Relaxed structures: R-3m RbLaS2(0001) on F-43m InP(111)A

4 cells of RbLaS2(0001) on 4 of InP(111)A, with [11-20] along [10-1]; the film is strained by −3.1% and −3.1% in the plane and +2.6% along its normal. The learned potential PET-MAD placed the film on the substrate, for up to three pairs of terminations. DFT then relaxed up to 6 Å on each side of the interface, with the rest of the substrate held and the rest of the film rigid, and the same atoms of each slab alone.

The interface (28 In, 12 La, 28 P, 12 Rb and 24 S atoms), relaxed in r2SCAN+rVV10:
104
Lattice="8.3241 0 0 4.162 7.2089 0 0 0 60.48" pbc="T T F"
In 2.091 1.187 6.598
P 10.403 6.005 7.677
P 4.055 2.339 7.893
P 8.444 2.329 7.885
P 6.247 6.134 7.897
In 6.249 3.601 8.41
In 10.407 3.769 8.82
In 8.472 7.127 8.825
In 12.339 7.119 8.821
P 6.243 3.603 11.105
P 2.084 3.61 11.35
P 4.159 7.205 11.348
P 8.328 7.207 11.351
In 2.081 1.202 12.118
In 6.243 1.202 12.118
In 4.162 4.806 12.118
In 8.324 4.806 12.118
P 2.081 1.202 14.667
P 6.243 1.202 14.667
P 4.162 4.806 14.667
P 8.324 4.806 14.667
In 4.162 2.403 15.516
In 8.324 2.403 15.516
In 6.243 6.007 15.516
In 10.405 6.007 15.516
P 4.162 2.403 18.065
P 8.324 2.403 18.065
P 6.243 6.007 18.065
P 10.405 6.007 18.065
In 0 0 18.915
In 4.162 0 18.915
In 2.081 3.604 18.915
In 6.243 3.604 18.915
P 0 0 21.463
P 4.162 0 21.463
P 2.081 3.604 21.463
P 6.243 3.604 21.463
In 2.081 1.202 22.313
In 6.243 1.202 22.313
In 4.162 4.806 22.313
In 8.324 4.806 22.313
P 2.078 1.211 24.876
P 6.26 1.212 24.875
P 4.17 4.792 24.859
P 8.334 4.801 24.885
In 4.168 2.397 25.728
In 6.229 6.011 25.72
In 10.436 6.013 25.724
In 8.329 2.393 25.803
P 5.976 6.181 28.293
P 10.717 6.196 28.296
P 8.324 2.212 28.398
P 4.166 2.39 28.36
In 8.342 6.973 28.383
In 6.365 3.751 28.59
In 10.292 3.758 28.591
Rb 1.98 0.896 31.151
Rb 6.377 0.896 31.156
S 2.082 3.326 33.124
S 6.28 3.326 33.123
S 8.342 6.947 33.103
S 4.181 6.937 33.222
La 4.181 2.151 34.707
La 6.272 5.713 34.711
La 10.414 5.714 34.711
La 8.343 2.15 34.77
S 2.116 0.921 36.32
S 6.245 0.92 36.321
S 4.181 4.539 36.316
S 8.344 4.55 36.347
Rb 2.1 3.334 38.626
Rb 6.262 3.334 38.626
Rb 4.181 6.938 38.626
Rb 8.343 6.938 38.626
S 4.18 2.131 40.937
S 8.342 2.131 40.937
S 6.261 5.736 40.937
S 10.423 5.736 40.937
La 2.1 0.93 42.528
La 6.262 0.93 42.528
La 4.181 4.535 42.528
La 8.343 4.535 42.528
S 2.1 3.334 44.121
S 6.262 3.334 44.121
S 4.181 6.939 44.121
S 8.343 6.939 44.121
Rb 4.181 2.132 46.429
Rb 8.343 2.132 46.429
Rb 6.262 5.737 46.429
Rb 10.424 5.737 46.429
S 2.097 0.955 48.698
S 6.259 0.955 48.698
S 4.178 4.513 48.696
S 8.34 4.513 48.696
La 2.095 3.351 50.32
La 6.258 3.351 50.32
La 4.177 6.921 50.259
La 8.339 6.921 50.259
S 4.179 2.111 51.893
S 8.341 2.111 51.893
S 6.262 5.756 51.85
S 10.424 5.756 51.85
Rb 2.1 0.91 53.889
Rb 6.262 0.91 53.889

The strained slab of R-3m RbLaS2(0001) alone (12 La, 12 Rb and 24 S atoms), relaxed in r2SCAN+rVV10:
48
Lattice="8.3241 0 0 4.162 7.2089 0 0 0 35.84" pbc="T T F"
Rb 2.105 0.98 6.565
Rb 6.269 0.977 6.565
S 4.186 6.97 8.513
S 8.348 6.97 8.513
S 2.105 3.315 8.579
S 6.267 3.314 8.578
La 6.268 5.722 10.095
La 10.43 5.723 10.097
La 4.187 2.153 10.174
La 8.349 2.153 10.174
S 2.107 0.907 11.729
S 6.269 0.907 11.73
S 4.188 4.569 11.715
S 8.35 4.569 11.715
Rb 2.108 3.338 14.021
Rb 6.27 3.338 14.021
Rb 4.189 6.942 14.021
Rb 8.351 6.942 14.021
S 4.187 2.135 16.332
S 8.35 2.135 16.332
S 6.268 5.739 16.332
S 10.431 5.739 16.332
La 2.107 0.934 17.923
La 6.269 0.934 17.923
La 4.188 4.539 17.923
La 8.35 4.539 17.923
S 2.108 3.338 19.516
S 6.27 3.338 19.516
S 4.189 6.943 19.516
S 8.351 6.943 19.516
Rb 4.189 2.136 21.823
Rb 8.351 2.136 21.823
Rb 6.27 5.74 21.823
Rb 10.432 5.74 21.823
S 2.105 0.959 24.093
S 6.267 0.959 24.093
S 4.186 4.517 24.09
S 8.348 4.517 24.09
La 2.103 3.355 25.715
La 6.265 3.355 25.715
La 4.185 6.926 25.654
La 8.347 6.926 25.654
S 6.27 5.76 27.245
S 10.432 5.76 27.245
S 4.187 2.115 27.288
S 8.349 2.115 27.288
Rb 2.108 0.914 29.284
Rb 6.27 0.914 29.284

The interface (28 In, 12 La, 28 P, 12 Rb and 24 S atoms), relaxed in r2SCAN+rVV10:
104
Lattice="8.3241 0 0 4.162 7.2089 0 0 0 64" pbc="T T F"
P 4.209 2.432 7.517
P 8.28 2.431 7.514
P 6.242 5.951 7.514
In 0.385 0.223 8.615
In 3.786 0.215 8.607
In 2.081 3.165 8.614
In 6.245 3.604 8.59
P 10.407 3.626 11.124
P 8.344 7.197 11.123
P 12.468 7.197 11.125
P 6.245 3.603 11.151
In 2.082 1.201 11.99
In 6.243 1.217 11.975
In 4.178 4.798 11.975
In 8.311 4.798 11.974
P 2.081 1.202 14.53
P 6.243 1.202 14.53
P 4.162 4.806 14.53
P 8.324 4.806 14.53
In 4.162 2.403 15.38
In 8.324 2.403 15.38
In 6.243 6.007 15.38
In 10.405 6.007 15.38
P 4.162 2.403 17.929
P 8.324 2.403 17.929
P 6.243 6.007 17.929
P 10.405 6.007 17.929
In 0 0 18.778
In 4.162 0 18.778
In 2.081 3.604 18.778
In 6.243 3.604 18.778
P 0 0 21.327
P 4.162 0 21.327
P 2.081 3.604 21.327
P 6.243 3.604 21.327
In 2.081 1.202 22.177
In 6.243 1.202 22.177
In 4.162 4.806 22.177
In 8.324 4.806 22.177
P 2.081 1.202 24.725
P 6.243 1.202 24.725
P 4.162 4.806 24.725
P 8.324 4.806 24.725
In 4.165 2.405 25.488
In 8.32 2.405 25.498
In 6.243 6.002 25.492
In 10.405 6.007 25.815
P 4.117 2.38 28.021
P 8.344 2.397 28.035
P 6.245 6.021 28.026
In 6.224 3.589 28.288
P 10.408 6.007 28.645
In 0.211 0.116 29.198
In 3.954 0.108 29.207
In 2.075 3.371 29.232
P 2.076 1.197 30.798
Rb 4.103 0.97 33.718
Rb 8.348 0.973 33.717
S 4.143 3.298 35.844
S 8.312 3.298 35.845
S 6.225 6.964 35.799
S 10.388 6.968 35.771
La 4.141 5.717 37.336
La 8.308 5.717 37.336
La 2.062 2.139 37.428
La 6.225 2.138 37.413
S 4.146 0.897 38.998
S 8.3 0.896 38.999
S 6.224 4.557 38.974
S 10.386 4.559 38.981
Rb 4.143 3.329 41.283
Rb 8.305 3.329 41.283
Rb 6.223 6.933 41.283
Rb 10.386 6.933 41.283
S 2.06 2.126 43.594
S 6.222 2.126 43.594
S 4.141 5.73 43.594
S 8.303 5.73 43.594
La 4.142 0.925 45.185
La 8.304 0.925 45.185
La 6.223 4.53 45.185
La 10.385 4.53 45.185
S 4.143 3.329 46.778
S 8.305 3.329 46.778
S 6.224 6.934 46.778
S 10.386 6.934 46.778
Rb 2.062 2.127 49.085
Rb 6.223 2.127 49.085
Rb 4.143 5.731 49.085
Rb 8.305 5.731 49.085
S 4.14 0.95 51.355
S 8.302 0.95 51.355
S 6.22 4.508 51.352
S 10.382 4.508 51.352
La 6.22 6.916 52.916
La 10.382 6.916 52.916
La 4.138 3.345 52.977
La 8.3 3.345 52.977
S 4.143 5.751 54.507
S 8.305 5.751 54.507
S 2.059 2.106 54.55
S 6.221 2.106 54.55
Rb 4.143 0.905 56.546
Rb 8.305 0.905 56.546
